Relaxed point defects in Nb2N (P-31m)

Each is one defect in a periodic cell, named by the atoms that it adds and removes. Nearby atoms may have rearranged, and its site needn't be the most stable one. Unless it was free, the lattice is the bulk crystal's, which may come from another functional.

Cr in place of one Nb atom (CrN24Nb47, net moment 1.8 μB), relaxed in r2SCAN:
72
Lattice="0 0 -9.9544 -5.303 -9.185 0 -5.303 9.185 0" pbc="T T T"
N -2.654 -4.592 -9.953
N -2.654 4.592 -9.953
N -10.554 0 -9.907
N -5.312 0 -9.947
Nb -6.172 -7.672 -8.706
Nb -6.186 -4.598 -8.721
Nb -3.539 -3.059 -8.72
Nb -8.832 -3.038 -8.724
Nb -6.212 -1.531 -8.719
Cr -8.868 0 -8.685
Nb -3.54 0 -8.722
Nb -6.212 1.531 -8.719
Nb -8.832 3.038 -8.724
Nb -3.539 3.059 -8.72
Nb -6.186 4.598 -8.721
Nb -6.172 7.672 -8.706
N -5.301 -6.127 -7.469
N -5.306 -3.061 -7.472
N -7.99 -1.506 -7.505
N -2.649 -1.528 -7.469
N -7.99 1.506 -7.505
N -2.649 1.528 -7.469
N -5.306 3.061 -7.472
N -5.301 6.127 -7.469
Nb -4.424 -4.594 -6.214
Nb -7.069 -3.063 -6.215
Nb -1.767 -3.06 -6.215
Nb -9.71 -1.528 -6.217
Nb -4.424 -1.53 -6.221
Nb -7.075 0 -6.245
Nb -1.771 0 -6.208
Nb -9.71 1.528 -6.217
Nb -4.424 1.53 -6.221
Nb -7.069 3.063 -6.215
Nb -1.767 3.06 -6.215
Nb -4.424 4.594 -6.214
N -2.651 -4.593 -4.977
N -10.604 0 -4.976
N -5.31 0 -4.986
N -2.651 4.593 -4.977
Nb -6.19 -1.536 -3.755
Nb -6.19 1.536 -3.755
Nb -6.181 -7.653 -3.736
Nb -3.535 -6.124 -3.735
Nb -6.189 -4.596 -3.74
Nb -3.535 -3.057 -3.741
Nb -8.836 0 -3.742
Nb -3.535 0 -3.743
Nb -3.535 3.057 -3.741
Nb -6.189 4.596 -3.74
Nb -3.535 6.124 -3.735
Nb -6.181 7.653 -3.736
N -5.298 -6.137 -2.477
N -5.303 -3.06 -2.495
N -7.953 -1.533 -2.49
N -2.648 -1.526 -2.486
N -7.953 1.533 -2.49
N -2.648 1.526 -2.486
N -5.303 3.06 -2.495
N -5.298 6.137 -2.477
Nb -7.07 0 -1.252
Nb -7.064 -6.131 -1.233
Nb -4.415 -4.589 -1.238
Nb -7.067 -3.065 -1.238
Nb -9.702 -1.524 -1.2
Nb -4.423 -1.531 -1.236
Nb -1.774 0 -1.224
Nb -9.702 1.524 -1.2
Nb -4.423 1.531 -1.236
Nb -7.067 3.065 -1.238
Nb -4.415 4.589 -1.238
Nb -7.064 6.131 -1.233
